Relaxed structures from a DFT study of interstitial H near the interface of SiO2 on Si(110)

They can include metastable forms and reference structures, such as a clean host or a free molecule. Learned potentials proposed many of the starting structures, and made any amorphous part.

A periodic cell (H7O73Si152, charge -1), relaxed in r2SCAN:
232
Lattice="10.8886 0 0 0 11.5491 0 -0.1241 0.8352 31.0585" pbc="T T T"
Si 1.519 4.097 0.523
Si 1.498 0.315 0.608
Si 7.924 2.156 0.628
Si 2.863 6.047 0.676
Si 7.955 6.08 0.653
Si 1.431 7.897 0.67
Si 2.721 9.867 0.702
Si 6.624 0.206 0.83
Si 2.903 2.199 0.759
Si 8.071 9.926 0.805
Si 6.668 4.13 0.85
Si 6.685 8.037 0.859
Si 9.501 2.202 2.43
Si 0.029 4.118 2.426
Si 0.011 0.301 2.488
Si 9.518 6.042 2.453
Si -0.007 7.961 2.55
Si 9.54 9.911 2.618
Si 4.066 6.044 2.694
Si 3.989 9.887 2.689
Si 5.342 0.252 2.757
Si 4.046 2.209 2.782
Si 5.395 4.121 2.781
Si 5.379 7.998 2.773
Si 8.182 2.2 4.447
Si 1.29 0.286 4.503
Si 1.284 4.131 4.468
Si 8.185 6.046 4.458
Si 1.295 7.969 4.529
Si 6.814 0.276 4.568
Si 2.633 2.21 4.613
Si 6.831 4.125 4.594
Si 2.652 6.048 4.554
Si 6.825 7.975 4.596
Si 2.633 9.902 4.576
Si 8.178 9.905 4.552
Si 9.496 2.203 6.416
Si 10.847 4.133 6.419
Si 9.492 6.057 6.427
Si 5.422 0.284 6.469
Si 10.852 0.282 6.451
Si 4.053 2.21 6.488
Si 5.43 4.129 6.486
Si 4.055 6.05 6.456
Si 5.422 7.977 6.489
Si 10.852 7.975 6.468
Si 4.052 9.905 6.465
Si 9.502 9.904 6.486
Si 1.333 4.134 8.349
Si 1.341 0.283 8.374
Si 6.769 0.284 8.392
Si 2.698 2.211 8.403
Si 8.133 2.208 8.351
Si 6.773 4.132 8.407
Si 2.703 6.055 8.383
Si 8.128 6.06 8.358
Si 1.342 7.979 8.385
Si 6.766 7.983 8.419
Si 2.704 9.906 8.4
Si 8.129 9.907 8.396
Si -0.025 0.283 10.3
Si 5.415 0.287 10.312
Si 4.051 2.211 10.326
Si 9.5 2.208 10.275
Si -0.032 4.14 10.274
Si 5.415 4.136 10.328
Si 4.058 6.063 10.312
Si 9.496 6.065 10.278
Si -0.021 7.983 10.312
Si 5.417 7.99 10.349
Si 4.053 9.911 10.336
Si 9.506 9.906 10.306
Si 2.677 2.214 12.234
Si 8.142 2.209 12.205
Si 1.329 4.15 12.2
Si 6.784 4.139 12.238
Si 2.698 6.07 12.229
Si 8.139 6.071 12.207
Si 8.155 9.913 12.231
Si 1.326 11.831 12.237
Si 6.783 11.827 12.22
Si 1.33 7.991 12.253
Si 6.782 8.001 12.276
Si 2.693 9.912 12.267
Si 4.068 2.189 14.125
Si 9.519 2.22 14.113
Si -0.028 4.152 14.12
Si 4.088 6.089 14.132
Si 9.499 6.085 14.124
Si 5.416 11.822 14.126
Si 5.407 4.125 14.151
Si -0.022 8.001 14.192
Si 5.419 8.016 14.215
Si 4.027 9.918 14.216
Si 9.493 9.914 14.169
Si -0.028 11.838 14.168
Si 1.474 4.143 15.937
Si 8.191 2.196 16.033
Si 2.727 6.106 16.033
Si 8.069 6.074 15.991
Si 8.053 9.949 16.035
Si 2.764 2.191 16.067
Si 6.789 4.108 16.051
Si 1.316 8.014 16.149
Si 1.332 11.864 16.102
Si 6.727 11.88 16.059
Si 6.704 8.013 16.206
Si 2.703 9.932 16.195
Si 0.184 4.222 17.833
Si 9.513 5.975 17.807
Si 9.643 2.363 17.92
Si 9.398 10.003 17.937
Si 4.121 2.216 17.991
Si 5.452 4.145 17.996
Si 4.066 6.043 17.965
Si 10.681 8.005 17.99
Si -0.052 11.849 18.035
Si 5.274 8.023 18.178
Si 4.087 10.139 18.15
Si 5.681 12.009 18.188
H 6.818 1.448 18.49
H 3.189 2.273 19.161
O 8.715 2.852 19.197
O 8.62 5.583 19.152
O 1.014 4.361 19.274
O 3.122 5.965 19.318
O 8.497 10.143 19.312
O 6.405 4.168 19.358
O 0.833 11.632 19.411
O 3.129 10.343 19.509
O 6.102 7.7 19.61
O 6.048 11.176 19.631
Si 7.98 4.198 19.712
Si 1.921 5.348 20.189
Si 0.296 7.943 20.274
Si 1.78 10.684 20.328
Si 7.398 10.7 20.349
O 1.085 9.282 20.745
O 1.047 6.579 20.771
H 9.868 7.962 20.943
Si 6.171 8.088 21.169
O 8.231 4.189 21.288
O 6.977 9.474 21.319
O 8.032 11.868 21.284
O 2.515 4.525 21.443
O 1.966 11.466 21.729
O 4.674 8.236 21.799
O 6.934 7.041 22.18
O 3.104 2.11 22.376
O 4.969 3.978 22.374
Si 3.367 3.699 22.509
Si 8.735 4.574 22.745
Si 7.691 0.803 22.785
O 6.587 1.975 22.819
Si 2.101 0.973 22.933
O 9.21 6.126 22.882
O 9.986 3.68 23.211
Si 8.077 7.195 23.336
O 0.722 1.662 23.438
Si 6.09 3.39 23.402
Si 4.461 8.331 23.399
O 9.037 1.249 23.537
O 8.425 8.777 23.516
O 7.046 11.128 23.592
O 7.401 4.309 23.652
O 3.21 9.267 23.764
Si 10.215 2.258 23.95
O 2.935 4.068 24.042
O 4.119 6.855 24.001
O 5.821 8.903 24.082
Si 7.244 9.672 24.213
O 2.707 11.77 24.244
H 0.392 9.2 24.478
O 0.791 10.062 24.612
Si 2.391 10.261 24.744
O 5.332 3.261 24.842
O 7.78 6.778 24.895
Si 3.882 3.796 25.335
Si 3.6 6.689 25.529
O 10.115 2.508 25.562
O 1.996 6.956 25.62
O 7.608 9.899 25.778
O 10.277 7.146 25.913
O 3.984 5.225 26.103
Si 8.808 6.45 26.101
O 9.095 4.862 26.156
O 3.234 2.677 26.29
O 2.857 10.018 26.286
H 6.697 12.244 26.28
O 4.355 7.831 26.378
Si 9.472 3.405 26.743
Si 0.8 7.016 26.703
Si 6.776 10.873 26.783
O 5.305 10.27 26.96
Si 4.066 9.271 27.059
O 8.13 2.779 27.413
O 8.159 7.027 27.46
O 1.371 1.282 27.572
O 0.878 5.718 27.639
Si 2.645 2.26 27.72
O 1.012 8.268 27.692
O 10.487 3.539 28.003
O 7.471 10.857 28.246
O 9.861 12.008 28.344
O 2.18 3.602 28.508
O 9.682 9.406 28.498
O 3.742 1.463 28.61
Si 0.798 4.438 28.598
O 3.854 8.898 28.626
O 7.368 4.94 28.715
Si 0.538 12.102 28.745
O 5.925 2.826 28.849
Si 7.448 3.342 28.771
Si 7.414 6.539 28.797
O 5.906 7.136 28.866
Si 0.356 9.158 28.85
O 1.11 10.592 28.914
Si 8.929 10.788 28.886
Si 4.755 7.992 29.628
Si 4.801 2.039 29.686
O 8.299 2.903 30.093
O 0.558 4.867 30.141
O 8.29 6.97 30.104
O 0.669 1.315 30.17
O 0.47 8.493 30.317
O 3.756 6.993 30.425
O 5.525 0.876 30.543
O 8.858 10.872 30.494
O 5.511 8.993 30.645
H 3.532 10.703 30.613
O 4.002 3.018 30.697
H 5.587 5.03 30.775

A periodic cell (H7O73Si152, net moment 1 μB), relaxed in r2SCAN:
232
Lattice="10.8886 0 0 0 11.5491 0 -0.1241 0.8352 31.0585" pbc="T T T"
Si 1.524 4.091 0.53
Si 1.507 0.314 0.609
Si 7.932 2.155 0.623
Si 7.962 6.077 0.649
Si 2.867 6.042 0.677
Si 1.439 7.896 0.669
Si 2.728 9.865 0.7
Si 6.634 0.205 0.833
Si 2.912 2.197 0.765
Si 6.675 4.127 0.847
Si 8.076 9.923 0.805
Si 6.692 8.033 0.86
Si 9.507 2.194 2.43
Si 0.034 4.11 2.432
Si 0.018 0.293 2.488
Si 9.525 6.035 2.452
Si -0.001 7.953 2.549
Si 9.547 9.904 2.619
Si 4.071 6.036 2.695
Si 3.996 9.88 2.689
Si 5.35 0.245 2.761
Si 4.055 2.201 2.788
Si 5.401 4.114 2.779
Si 5.384 7.989 2.775
Si 8.188 2.19 4.447
Si 1.296 0.276 4.503
Si 1.29 4.12 4.472
Si 8.191 6.036 4.456
Si 1.302 7.959 4.528
Si 6.821 0.265 4.574
Si 2.638 2.199 4.616
Si 6.838 4.115 4.592
Si 2.656 6.038 4.555
Si 6.831 7.964 4.597
Si 2.639 9.892 4.575
Si 8.184 9.894 4.553
Si 9.501 2.189 6.417
Si 10.852 4.119 6.425
Si 9.499 6.043 6.425
Si 5.427 0.27 6.476
Si 10.857 0.268 6.451
Si 4.059 2.196 6.49
Si 5.434 4.116 6.482
Si 4.059 6.036 6.457
Si 5.427 7.963 6.489
Si 10.857 7.962 6.467
Si 4.058 9.892 6.464
Si 9.508 9.89 6.488
Si 1.346 0.265 8.373
Si 6.773 0.267 8.402
Si 2.703 2.193 8.405
Si 8.137 2.191 8.352
Si 1.338 4.116 8.356
Si 6.777 4.115 8.401
Si 2.707 6.038 8.385
Si 8.132 6.043 8.354
Si 1.348 7.963 8.383
Si 6.77 7.965 8.419
Si 2.709 9.89 8.398
Si 8.132 9.89 8.398
Si 4.055 2.191 10.33
Si 9.503 2.187 10.276
Si -0.028 4.119 10.281
Si 5.418 4.115 10.319
Si 4.06 6.041 10.315
Si 9.502 6.044 10.271
Si -0.02 7.964 10.306
Si 4.058 9.889 10.335
Si 9.508 9.887 10.307
Si -0.022 11.812 10.298
Si 5.418 11.815 10.326
Si 5.421 7.967 10.35
Si 2.675 2.19 12.236
Si 8.148 2.185 12.208
Si 1.326 4.123 12.216
Si 6.793 4.116 12.223
Si 2.693 6.045 12.23
Si 8.149 6.045 12.2
Si 1.328 7.964 12.246
Si 8.161 9.889 12.237
Si 1.327 11.806 12.235
Si 6.788 11.804 12.239
Si 6.79 7.974 12.275
Si 2.689 9.885 12.256
Si 4.066 2.179 14.128
Si 9.523 2.186 14.119
Si -0.024 4.117 14.146
Si 5.406 4.11 14.122
Si 4.078 6.059 14.134
Si 9.501 6.051 14.121
Si 5.396 11.8 14.14
Si -0.019 7.962 14.187
Si 5.418 7.982 14.205
Si 4.033 9.881 14.197
Si 9.504 9.884 14.175
Si -0.017 11.81 14.173
Si 8.152 2.176 16.006
Si 1.443 4.085 15.993
Si 6.777 4.095 16.016
Si 8.072 6.054 15.984
Si 2.786 2.163 16.086
Si 2.731 6.033 16.053
Si 1.321 7.947 16.14
Si 2.675 9.871 16.147
Si 8.076 9.905 16.051
Si 1.359 11.835 16.098
Si 6.74 11.829 16.055
Si 6.703 7.985 16.195
Si 9.494 6.037 17.811
Si 0.144 4.266 17.894
Si 9.427 9.979 17.946
Si 4.141 2.169 18.033
Si 5.512 4.075 17.992
Si 4.068 5.948 17.99
Si 10.723 8.004 17.991
Si 5.415 11.741 18.016
Si 0.002 11.822 18.013
Si 9.2 1.918 18.094
Si 3.956 9.928 18.144
Si 5.291 7.92 18.171
H 8.122 1.093 18.689
O 9.127 3.221 19.126
H 3.233 2.213 19.219
O 8.566 5.785 19.17
O 6.559 4.032 19.28
O 0.992 4.38 19.308
O 3.139 5.91 19.348
O 8.528 10.09 19.332
O 6.269 11.541 19.411
O 0.872 11.637 19.401
O 3.091 10.23 19.531
O 6.088 7.661 19.613
Si 8.086 4.334 19.705
Si 1.919 5.346 20.232
Si 0.277 7.937 20.292
Si 7.418 10.799 20.267
Si 1.757 10.667 20.357
O 1.072 6.603 20.791
O 1 9.305 20.782
H 9.83 7.912 20.916
Si 6.128 8.148 21.149
O 6.755 9.634 21.172
O 8.269 4.262 21.278
O 8.058 11.896 21.273
O 2.487 4.513 21.482
O 1.987 11.475 21.727
O 4.638 8.217 21.799
O 6.978 7.157 22.134
O 3.124 2.108 22.388
O 4.963 4.005 22.366
Si 3.368 3.699 22.537
Si 7.702 0.84 22.773
O 6.625 2.036 22.775
Si 8.748 4.633 22.756
Si 2.105 0.982 22.943
O 9.221 6.187 22.873
O 9.982 3.715 23.213
Si 8.099 7.275 23.318
O 0.727 1.693 23.417
Si 6.099 3.43 23.388
Si 4.444 8.338 23.404
O 9.05 1.27 23.525
O 8.409 8.869 23.468
O 7.393 4.378 23.628
O 7.017 11.181 23.567
O 3.189 9.268 23.766
Si 10.222 2.288 23.946
O 4.132 6.861 24.012
O 5.81 8.943 24.048
O 2.946 4.064 24.067
Si 7.221 9.73 24.202
O 2.694 11.771 24.251
H 0.352 9.224 24.631
O 0.778 10.083 24.618
O 5.354 3.275 24.829
Si 2.379 10.262 24.758
O 7.81 6.857 24.877
Si 3.908 3.799 25.354
Si 3.619 6.694 25.545
O 10.12 2.534 25.553
O 2.014 6.953 25.637
O 7.59 9.948 25.761
O 10.295 7.164 25.915
O 9.086 4.886 26.128
O 4.015 5.231 26.113
Si 8.818 6.481 26.092
H 6.672 0.728 26.301
O 3.273 2.675 26.307
O 2.857 10.016 26.292
O 4.375 7.846 26.376
Si 9.469 3.434 26.733
Si 0.814 7.027 26.716
Si 6.765 10.904 26.794
O 5.301 10.287 26.974
Si 4.069 9.277 27.071
O 8.131 2.798 27.4
O 8.158 7.04 27.452
O 1.376 1.294 27.57
Si 2.654 2.265 27.729
O 0.881 5.741 27.664
O 1.024 8.29 27.688
O 10.485 3.565 27.991
O 7.478 10.872 28.245
O 9.867 12.02 28.348
O 2.183 3.614 28.501
O 9.69 9.418 28.494
O 3.741 1.465 28.627
Si 0.8 4.446 28.604
O 3.853 8.894 28.632
O 7.372 4.947 28.707
Si 0.544 12.114 28.746
O 5.929 2.827 28.847
Si 7.451 3.348 28.766
Si 7.418 6.546 28.793
O 5.91 7.141 28.864
Si 0.363 9.171 28.852
O 1.117 10.605 28.92
Si 8.936 10.799 28.886
Si 4.759 7.989 29.632
Si 4.808 2.043 29.694
O 8.303 2.907 30.087
O 8.296 6.973 30.1
O 0.678 1.327 30.172
O 0.558 4.856 30.151
O 0.475 8.498 30.315
O 3.763 6.987 30.429
O 5.531 0.878 30.549
O 8.864 10.873 30.494
O 5.514 8.99 30.65
H 3.544 10.7 30.616
O 4.013 3.025 30.705
H 5.594 5.028 30.772

A periodic cell (H7O73Si152, net moment 1 μB), relaxed in r2SCAN:
232
Lattice="10.8886 0 0 0 11.5491 0 -0.1241 0.8352 31.0585" pbc="T T T"
Si 1.509 4.085 0.515
Si 1.496 0.309 0.606
Si 7.924 2.153 0.624
Si 2.856 6.038 0.667
Si 7.955 6.076 0.652
Si 1.429 7.892 0.673
Si 2.719 9.862 0.701
Si 6.625 0.203 0.834
Si 2.9 2.194 0.76
Si 6.668 4.126 0.849
Si 8.068 9.922 0.805
Si 6.686 8.032 0.861
Si 9.501 2.197 2.429
Si 0.028 4.112 2.426
Si 0.012 0.296 2.488
Si 9.519 6.037 2.453
Si -0.007 7.956 2.554
Si 9.542 9.906 2.617
Si 4.063 6.037 2.688
Si 3.989 9.882 2.689
Si 5.342 0.248 2.762
Si 4.045 2.204 2.783
Si 5.394 4.116 2.78
Si 5.376 7.99 2.774
Si 8.182 2.196 4.446
Si 1.292 0.282 4.501
Si 1.286 4.126 4.467
Si 8.186 6.041 4.458
Si 1.298 7.964 4.531
Si 6.815 0.271 4.573
Si 2.635 2.206 4.615
Si 6.832 4.121 4.594
Si 2.653 6.043 4.552
Si 6.825 7.97 4.596
Si 2.635 9.898 4.577
Si 8.178 9.9 4.551
Si 10.854 0.278 6.449
Si 9.498 2.199 6.413
Si 10.849 4.129 6.419
Si 9.496 6.053 6.426
Si 5.425 0.28 6.477
Si 4.057 2.206 6.49
Si 5.432 4.126 6.486
Si 4.058 6.046 6.454
Si 5.425 7.973 6.489
Si 10.854 7.971 6.47
Si 4.056 9.902 6.467
Si 9.505 9.9 6.485
Si 8.137 2.205 8.349
Si 1.337 4.13 8.348
Si 1.345 0.279 8.371
Si 6.775 0.28 8.401
Si 2.701 2.207 8.405
Si 6.778 4.129 8.406
Si 2.705 6.052 8.381
Si 8.133 6.057 8.358
Si 1.346 7.977 8.386
Si 6.772 7.98 8.418
Si 2.708 9.903 8.402
Si 8.134 9.903 8.397
Si -0.02 0.28 10.297
Si 5.42 0.283 10.326
Si 4.057 2.208 10.329
Si 9.506 2.205 10.271
Si -0.026 4.137 10.273
Si 5.418 4.133 10.325
Si 4.064 6.061 10.308
Si 9.502 6.063 10.278
Si -0.015 7.982 10.314
Si 5.423 7.986 10.349
Si 4.06 9.906 10.339
Si 9.511 9.904 10.307
Si 2.683 2.21 12.238
Si 8.147 2.209 12.199
Si 1.341 4.149 12.197
Si 6.788 4.136 12.235
Si 2.707 6.069 12.225
Si 8.145 6.066 12.207
Si 8.159 9.909 12.233
Si 1.334 11.826 12.233
Si 6.79 11.825 12.238
Si 1.337 7.987 12.254
Si 6.788 7.997 12.277
Si 2.701 9.909 12.27
Si 4.072 2.195 14.136
Si 9.54 2.224 14.092
Si -0.009 4.151 14.118
Si 4.094 6.086 14.131
Si 9.501 6.074 14.125
Si 5.415 4.125 14.15
Si -0.022 7.99 14.188
Si 5.426 8.011 14.217
Si 4.039 9.916 14.223
Si 9.501 9.907 14.167
Si -0.024 11.834 14.157
Si 5.419 11.831 14.155
Si 1.476 4.139 15.95
Si 8.236 2.216 16.022
Si 2.73 6.098 16.028
Si 8.082 6.06 16.002
Si 6.806 11.873 16.042
Si 2.761 2.178 16.074
Si 6.79 4.098 16.053
Si 8.09 9.921 16.058
Si 1.308 11.869 16.104
Si 1.303 7.99 16.153
Si 6.721 8.001 16.201
Si 2.663 9.93 16.168
Si 9.516 5.976 17.824
Si 9.665 2.374 17.933
Si 0.198 4.231 17.85
Si 4.08 2.208 18.028
Si 5.456 4.133 18.003
Si 4.042 6.018 17.967
Si 10.697 7.993 18.012
Si 9.42 9.985 17.966
Si 3.992 9.979 18.14
Si -0.051 11.849 18.05
Si 5.862 0.687 18.162
Si 5.311 7.963 18.175
H 6.891 1.669 18.605
H 3.2 2.215 19.234
O 8.725 2.868 19.198
O 8.614 5.595 19.164
O 1.03 4.359 19.287
O 3.12 5.97 19.329
O 8.523 10.101 19.35
O 6.408 4.163 19.36
O 6.072 11.111 19.378
O 0.87 11.634 19.403
O 3.175 10.369 19.516
O 6.095 7.662 19.617
Si 7.983 4.208 19.727
Si 1.925 5.348 20.214
Si 0.317 7.948 20.296
Si 1.803 10.698 20.342
Si 7.351 10.684 20.287
O 1.141 9.279 20.728
O 1.05 6.579 20.791
H 9.895 8.002 20.972
Si 6.124 8.074 21.177
O 7.879 11.915 21.193
O 8.226 4.189 21.298
O 6.841 9.517 21.268
O 2.521 4.526 21.459
O 1.995 11.486 21.727
O 4.626 8.191 21.799
O 6.933 7.061 22.169
O 3.12 2.121 22.394
O 4.97 4.012 22.393
Si 3.372 3.713 22.539
Si 7.656 0.826 22.733
O 6.566 2.002 22.823
Si 8.74 4.59 22.753
Si 2.112 0.986 22.949
O 9.206 6.146 22.861
O 9.998 3.701 23.204
Si 8.078 7.215 23.329
O 9.051 1.26 23.395
O 0.727 1.672 23.431
Si 6.088 3.418 23.421
Si 4.433 8.323 23.406
O 8.402 8.804 23.476
O 7.052 11.144 23.554
O 7.409 4.326 23.661
O 3.185 9.262 23.763
Si 10.202 2.259 23.914
O 4.114 6.849 24.019
O 5.802 8.924 24.043
O 2.934 4.075 24.066
Si 7.225 9.691 24.192
O 2.708 11.767 24.249
H 0.345 9.234 24.629
O 0.775 10.091 24.602
Si 2.376 10.261 24.753
O 5.337 3.283 24.859
O 7.792 6.803 24.887
Si 3.883 3.802 25.362
O 10.047 2.476 25.524
Si 3.6 6.692 25.552
O 1.997 6.956 25.64
O 7.586 9.914 25.753
O 10.28 7.147 25.914
O 9.092 4.859 26.133
O 3.985 5.23 26.131
Si 8.811 6.451 26.098
H 6.691 0.709 26.27
O 3.241 2.67 26.301
O 2.842 10.008 26.29
O 4.364 7.843 26.377
Si 9.452 3.395 26.72
Si 0.796 7.011 26.719
Si 6.765 10.887 26.774
O 5.291 10.29 26.948
Si 4.062 9.278 27.065
O 8.114 2.782 27.406
O 8.155 7.02 27.455
O 1.37 1.271 27.57
Si 2.642 2.249 27.728
O 0.864 5.713 27.652
O 1.005 8.266 27.702
O 10.489 3.52 27.964
O 7.466 10.859 28.231
O 9.856 12.006 28.341
O 2.172 3.594 28.508
O 9.673 9.405 28.497
O 3.736 1.454 28.621
Si 0.783 4.42 28.593
O 3.856 8.903 28.629
O 7.361 4.939 28.713
Si 0.533 12.097 28.745
Si 7.44 3.341 28.77
Si 7.411 6.537 28.796
O 5.919 2.821 28.851
O 5.905 7.139 28.864
Si 0.344 9.155 28.86
O 1.102 10.588 28.922
Si 8.921 10.789 28.881
Si 4.754 7.991 29.63
Si 4.798 2.034 29.693
O 8.296 2.901 30.088
O 0.536 4.836 30.139
O 8.289 6.967 30.102
O 0.665 1.314 30.17
O 0.453 8.492 30.327
O 3.752 6.991 30.42
O 8.845 10.873 30.488
O 5.523 0.872 30.551
H 3.535 10.697 30.616
O 4.001 3.017 30.702
O 5.508 8.988 30.651
H 5.584 5.029 30.776

A periodic cell (H7O73Si152, charge +1), relaxed in r2SCAN:
232
Lattice="10.8886 0 0 0 11.5491 0 -0.1241 0.8352 31.0585" pbc="T T T"
Si 1.528 4.1 0.531
Si 1.504 0.319 0.607
Si 7.928 2.159 0.619
Si 7.962 6.082 0.64
Si 2.869 6.05 0.678
Si 1.439 7.9 0.67
Si 2.726 9.871 0.698
Si 6.632 0.209 0.829
Si 2.911 2.202 0.76
Si 6.674 4.133 0.843
Si 8.074 9.927 0.806
Si 6.692 8.037 0.859
Si 9.505 2.201 2.425
Si 0.032 4.116 2.429
Si 9.523 6.041 2.447
Si 0.015 0.3 2.487
Si -0.004 7.96 2.549
Si 9.546 9.911 2.619
Si 4.073 6.043 2.695
Si 3.994 9.886 2.688
Si 5.347 0.251 2.758
Si 4.054 2.208 2.784
Si 5.401 4.12 2.777
Si 5.383 7.996 2.773
Si 8.184 2.197 4.44
Si 1.294 0.284 4.5
Si 1.288 4.128 4.468
Si 8.188 6.043 4.452
Si 1.299 7.966 4.527
Si 6.818 0.272 4.57
Si 2.636 2.207 4.612
Si 6.836 4.122 4.592
Si 2.653 6.045 4.551
Si 6.83 7.972 4.594
Si 2.635 9.899 4.574
Si 8.181 9.902 4.551
Si 10.853 0.277 6.447
Si 9.497 2.197 6.409
Si 10.847 4.127 6.418
Si 9.495 6.052 6.422
Si 5.421 0.278 6.471
Si 4.056 2.205 6.487
Si 5.43 4.125 6.482
Si 4.057 6.045 6.451
Si 5.423 7.971 6.484
Si 10.852 7.97 6.465
Si 4.054 9.9 6.463
Si 9.505 9.899 6.485
Si 8.13 2.2 8.34
Si 1.334 4.126 8.347
Si 1.342 0.275 8.368
Si 6.769 0.276 8.395
Si 2.697 2.204 8.402
Si 6.773 4.125 8.404
Si 2.701 6.048 8.376
Si 8.127 6.053 8.352
Si 1.342 7.973 8.382
Si 6.766 7.975 8.414
Si 2.703 9.899 8.397
Si 8.127 9.899 8.393
Si 4.05 2.201 10.326
Si 9.498 2.199 10.26
Si -0.035 4.129 10.27
Si 5.411 4.127 10.325
Si 4.053 6.052 10.304
Si 9.497 6.056 10.271
Si -0.024 7.976 10.308
Si 5.413 7.977 10.342
Si 4.051 9.898 10.336
Si 9.502 9.897 10.304
Si -0.029 11.822 10.29
Si 5.408 11.824 10.317
Si 2.673 2.2 12.235
Si 8.132 2.197 12.181
Si 1.324 4.133 12.2
Si 6.782 4.132 12.237
Si 2.685 6.057 12.215
Si 8.142 6.058 12.199
Si 8.148 9.9 12.23
Si 1.323 11.818 12.227
Si 6.779 11.814 12.226
Si 1.324 7.979 12.25
Si 6.779 7.984 12.268
Si 2.689 9.899 12.268
Si 4.064 2.191 14.131
Si 9.514 2.201 14.081
Si -0.034 4.13 14.124
Si 5.395 4.128 14.146
Si 4.062 6.075 14.12
Si 9.493 6.062 14.121
Si 5.407 11.82 14.141
Si -0.029 7.98 14.19
Si 5.411 7.989 14.201
Si 4.035 9.899 14.217
Si 9.488 9.887 14.169
Si -0.038 11.815 14.154
Si 8.118 2.201 15.951
Si 1.442 4.12 15.965
Si 8.072 6.046 15.99
Si 2.699 6.084 16.018
Si 8.062 9.886 16.05
Si 1.388 11.87 16.041
Si 2.798 2.205 16.098
Si 6.73 4.122 16.079
Si 6.752 11.829 16.065
Si 1.291 7.982 16.155
Si 6.69 7.968 16.19
Si 2.699 9.889 16.198
Si 9.429 2.593 17.844
Si 9.473 5.965 17.835
Si 0.182 4.235 17.883
Si 3.972 6.014 17.972
Si 10.723 7.924 18.048
Si 9.379 9.847 17.963
Si 0.143 11.476 17.968
Si 5.466 11.804 18.028
Si 4.124 2.187 18.063
Si 5.401 4.157 18.053
Si 5.297 7.921 18.17
Si 4.036 9.959 18.193
H 10.039 1.175 18.332
O 8.413 2.924 19.061
H 3.201 2.168 19.237
O 8.546 5.634 19.164
O 0.986 4.286 19.324
O 3 5.99 19.301
O 6.469 11.722 19.33
O 8.578 10.119 19.37
O 0.969 11.415 19.352
O 6.271 4.308 19.459
O 6.104 7.653 19.596
O 3.249 10.224 19.632
Si 7.855 4.293 19.759
Si 1.882 5.302 20.238
Si 7.452 10.854 20.274
Si 0.295 7.887 20.358
Si 1.87 10.563 20.422
O 0.96 6.483 20.84
O 1.173 9.168 20.821
H 9.853 7.995 20.98
Si 6.124 8.174 21.127
O 6.672 9.698 21.086
O 8.276 4.176 21.28
O 8.112 11.894 21.313
O 2.547 4.487 21.44
O 1.962 11.457 21.741
O 4.643 8.206 21.791
O 7.013 7.199 22.084
O 3.126 2.083 22.364
O 4.984 3.969 22.369
Si 3.391 3.671 22.529
Si 7.727 0.827 22.816
O 6.649 2.02 22.806
Si 8.745 4.609 22.753
O 9.214 6.166 22.825
Si 2.108 0.975 22.956
O 9.979 3.697 23.216
Si 8.119 7.276 23.292
O 0.735 1.693 23.42
Si 6.109 3.412 23.412
Si 4.457 8.327 23.402
O 8.431 8.871 23.447
O 9.067 1.248 23.583
O 7.391 4.38 23.63
O 7.022 11.156 23.567
O 3.218 9.279 23.759
Si 10.235 2.283 23.973
O 2.952 4.041 24.049
O 4.126 6.853 24.003
O 5.838 8.91 24.03
Si 7.24 9.708 24.208
O 2.707 11.767 24.253
O 0.794 10.08 24.586
H 0.345 9.241 24.717
O 5.353 3.266 24.845
O 7.833 6.856 24.848
Si 2.391 10.255 24.759
Si 3.9 3.79 25.354
Si 3.614 6.693 25.54
O 10.149 2.548 25.573
O 2.012 6.963 25.63
O 7.607 9.923 25.764
O 10.298 7.172 25.913
O 9.092 4.89 26.12
O 4.001 5.226 26.103
Si 8.822 6.484 26.084
H 6.706 0.712 26.29
O 3.254 2.671 26.302
O 2.855 10.002 26.292
O 4.381 7.842 26.366
Si 9.474 3.444 26.744
Si 0.816 7.03 26.716
Si 6.777 10.889 26.79
O 5.304 10.285 26.942
Si 4.077 9.272 27.065
O 8.132 2.803 27.395
O 8.145 7.042 27.435
O 1.367 1.295 27.574
Si 2.645 2.264 27.732
O 0.888 5.739 27.654
O 1.027 8.292 27.689
O 10.478 3.579 28.009
O 7.474 10.852 28.247
O 9.859 12.015 28.348
O 2.18 3.614 28.504
O 9.691 9.411 28.496
O 3.738 1.466 28.624
Si 0.802 4.455 28.608
O 3.863 8.899 28.626
O 7.373 4.95 28.702
O 5.927 2.83 28.841
Si 7.448 3.351 28.762
Si 7.417 6.549 28.785
Si 0.536 12.113 28.75
O 5.91 7.142 28.862
Si 0.364 9.169 28.856
O 1.113 10.606 28.924
Si 8.934 10.79 28.889
Si 4.761 7.993 29.632
Si 4.806 2.045 29.689
O 8.299 2.909 30.084
O 8.296 6.978 30.091
O 0.668 1.329 30.175
O 0.565 4.874 30.152
O 0.477 8.496 30.318
O 3.761 6.995 30.428
O 5.531 0.882 30.545
O 8.863 10.87 30.497
O 5.514 8.995 30.65
H 3.546 10.704 30.617
O 4.012 3.027 30.703
H 5.587 5.033 30.773
